Relaxed surfaces of HfWC2 (P63/mmc)

Miller indices refer to the conventional cell with roughly a = 3.1 Å, c = 10.6 Å. A slab's termination, or an adsorbate's site, needn't be the most stable one. Unless it was free, the lattice is the bulk crystal's, which may come from another functional.

A (10-10) slab (16 C, 8 Hf and 8 W atoms), relaxed in r2SCAN:
32
Lattice="3.1201 0 0 0 10.6056 0 0 0 26.7092" pbc="T T F"
W 1.56 2.651 7.812
C 0 1.323 8.379
C 0 3.98 8.379
Hf 1.56 5.311 9.322
Hf 1.56 10.597 9.322
W 0 2.651 10.239
C 0 6.682 10.168
C 0 9.226 10.168
W 1.56 7.954 11.047
C 1.56 1.357 11.087
C 1.56 3.946 11.087
Hf 0 5.324 12.009
Hf 0 10.584 12.009
W 1.56 2.651 12.911
C 1.56 6.682 12.895
C 1.56 9.226 12.895
C 0 1.38 13.814
C 0 3.923 13.814
W 0 7.954 13.798
Hf 1.56 0.022 14.7
Hf 1.56 5.281 14.7
C 0 6.66 15.622
C 0 9.248 15.622
W 0 2.651 15.662
C 1.56 1.379 16.541
C 1.56 3.924 16.541
W 1.56 7.954 16.47
Hf 0 0.008 17.387
Hf 0 5.295 17.387
C 1.56 6.626 18.33
C 1.56 9.283 18.33
W 0 7.954 18.897

A (10-12) slab (20 C, 10 Hf and 10 W atoms), relaxed in r2SCAN:
40
Lattice="3.1201 0 0 0 11.9031 0 0 0 27.4862" pbc="T T F"
C 0 2.282 7.628
C 1.56 11.075 8.632
W 0 0.728 8.707
Hf 1.56 3.387 8.752
Hf 0 9.519 8.927
C 1.56 7.701 9.081
W 0 6.381 9.49
C 1.56 1.472 9.983
C 0 4.318 10.244
W 1.56 11.374 10.992
C 0 9.856 11.125
Hf 0 2.331 11.328
Hf 1.56 8.267 11.36
C 0 6.595 11.519
W 1.56 5.019 11.711
C 0 0.225 12.336
C 1.56 3.104 12.767
W 0 10.166 13.344
C 1.56 8.632 13.574
Hf 1.56 1.044 13.743
Hf 0 6.996 13.743
C 1.56 5.36 13.912
W 0 3.825 14.143
C 1.56 10.888 14.719
C 0 1.864 15.15
W 1.56 8.972 15.775
C 0 7.396 15.967
Hf 1.56 5.725 16.126
Hf 0 11.661 16.159
C 0 4.135 16.361
W 1.56 2.618 16.494
C 0 9.674 17.242
C 1.56 0.616 17.503
W 0 7.611 17.996
C 1.56 6.29 18.405
Hf 0 4.473 18.559
Hf 1.56 10.605 18.734
W 0 1.36 18.779
C 1.56 2.917 18.854
C 0 11.71 19.858

A (10-11) slab (16 C, 8 Hf and 8 W atoms), relaxed in r2SCAN with the first 15 atoms held:
32
Lattice="3.1201 0 0 1.5601 10.9444 0 0 0 26.4686" pbc="T T F"
C 3.12 5.584 11.113
Hf 1.56 9.61 11.21
C 1.56 2.692 11.306
C 3.12 8.053 11.742
W 1.56 6.596 12.301
Hf 3.12 3.804 12.519
W 1.56 1.013 12.737
C 1.56 10.5 13.295
C 1.56 4.917 13.732
Hf 3.12 8.943 13.828
C 3.12 2.025 13.924
C 1.56 7.386 14.361
W 3.12 5.929 14.919
Hf 1.56 3.137 15.137
W 3.12 0.345 15.355
W 1.56 2.196 7.788
C 3.12 0.772 8.011
Hf 3.12 10.216 8.612
C 3.12 3.36 8.667
C 1.56 8.577 9.126
Hf 1.56 4.469 9.827
W 3.12 7.352 9.834
W 3.12 1.646 10.143
C 1.56 0.192 10.643
C 3.12 9.827 15.916
C 3.12 4.226 16.292
Hf 1.56 8.232 16.452
C 1.56 1.396 16.588
C 3.12 6.747 17.122
W 1.56 5.218 17.39
Hf 3.12 2.6 17.785
C 1.56 3.901 18.753

A (20-23) slab (36 C, 18 Hf and 18 W atoms), relaxed in r2SCAN with the first 27 atoms held:
72
Lattice="3.1201 0 0 1.5601 22.7074 0 0 0 27.7966" pbc="T T F"
C 1.56 21.422 11.639
Hf 3.12 19.813 11.988
C 1.56 18.205 12.338
C 3.12 1.094 12.548
W 3.12 11.097 12.514
Hf 1.56 13.895 12.619
C 1.56 3.989 12.69
W 3.12 16.694 12.724
C 1.56 9.586 12.901
Hf 3.12 7.977 13.25
C 1.56 6.369 13.6
C 1.56 11.966 13.81
W 1.56 21.969 13.776
Hf 1.56 2.059 13.881
W 3.12 4.858 13.986
C 3.12 14.861 13.952
C 3.12 20.457 14.163
Hf 1.56 18.849 14.512
C 3.12 17.241 14.862
W 1.56 10.133 15.038
C 1.56 0.13 15.072
Hf 3.12 12.931 15.143
C 3.12 3.025 15.214
W 1.56 15.729 15.248
C 3.12 8.621 15.425
Hf 1.56 7.013 15.774
C 3.12 5.405 16.124
C 3.12 2.633 7.699
Hf 1.56 3.839 8.792
W 3.12 1.196 8.915
C 1.56 13.552 8.919
C 3.12 22.353 8.993
Hf 1.56 20.84 9.471
C 3.12 19.043 9.788
Hf 3.12 14.748 9.942
C 1.56 2.063 10.125
C 3.12 4.935 10.064
W 1.56 12.099 10.143
C 3.12 10.555 10.243
W 1.56 17.773 10.34
Hf 1.56 9 10.719
C 3.12 7.357 11.026
W 1.56 0.201 11.317
C 3.12 12.972 11.332
C 1.56 15.816 11.349
Hf 3.12 3.071 11.389
W 1.56 5.853 11.357
W 3.12 21.047 16.312
Hf 3.12 1.05 16.417
W 1.56 3.921 16.448
C 3.12 11.002 16.371
C 1.56 13.869 16.519
C 1.56 19.5 16.671
Hf 3.12 17.862 17.004
W 3.12 9.049 17.427
C 1.56 16.296 17.412
C 1.56 2.046 17.669
C 1.56 21.912 17.693
Hf 1.56 11.95 17.766
W 3.12 14.799 17.764
C 1.56 7.777 17.976
Hf 3.12 5.982 18.292
W 1.56 19.976 18.647
C 1.56 4.473 18.765
W 3.12 2.921 18.86
C 3.12 12.933 19.041
Hf 1.56 0.275 19.088
C 3.12 18.678 19.196
Hf 1.56 16.992 19.53
W 1.56 13.995 20.041
C 3.12 15.437 19.97
C 3.12 1.489 20.095

A (20-21) slab (32 C, 16 Hf and 16 W atoms), relaxed in r2SCAN with the first 28 atoms held:
64
Lattice="3.1201 0 0 1.5601 21.3826 0 0 0 27.5712" pbc="T T F"
C 1.56 13.845 11.521
W 1.56 1.833 11.806
Hf 3.12 9.838 11.918
W 1.56 17.842 12.03
C 1.56 5.83 12.316
C 3.12 0.456 12.539
C 1.56 8.357 12.638
Hf 3.12 15.098 12.588
C 3.12 2.983 12.861
W 1.56 12.354 13.147
Hf 3.12 20.358 13.258
W 3.12 6.98 13.37
C 1.56 16.351 13.656
Hf 1.56 4.236 13.928
C 3.12 10.976 13.879
C 1.56 18.878 13.978
C 3.12 13.504 14.201
W 3.12 1.492 14.487
Hf 1.56 9.496 14.599
W 3.12 17.5 14.71
C 3.12 5.489 14.996
C 1.56 0.114 15.219
C 3.12 8.016 15.318
Hf 1.56 14.756 15.269
C 1.56 2.642 15.541
W 3.12 12.012 15.827
Hf 1.56 20.017 15.939
W 1.56 6.638 16.051
C 3.122 3.347 7.754
W 1.56 12.997 8.099
C 3.12 11.602 8.488
Hf 1.561 4.765 8.553
C 3.12 14.244 8.831
Hf 1.56 10.155 9.248
W 3.121 2.229 9.281
C 3.121 6.123 9.549
C 1.56 0.755 9.72
C 3.12 8.68 9.917
Hf 1.56 15.441 9.939
C 1.561 3.364 10.248
W 3.12 12.685 10.499
W 1.56 7.298 10.606
Hf 1.56 20.737 10.572
C 3.12 16.689 10.973
C 1.56 11.296 11.17
Hf 3.12 4.617 11.271
C 3.12 19.232 11.286
C 3.12 16.005 16.363
C 1.56 10.641 16.563
Hf 3.12 3.892 16.679
C 3.12 18.569 16.691
C 1.56 13.17 16.896
W 1.56 1.037 17.029
Hf 3.12 9.174 17.247
W 1.56 17.188 17.374
C 1.56 5.115 17.717
Hf 3.12 14.419 17.931
C 1.56 21.289 17.885
C 1.56 7.753 18.042
W 3.12 6.369 18.447
Hf 3.12 19.722 18.595
C 1.56 15.635 19.034
C 1.56 18.296 19.376
W 3.12 16.899 19.762
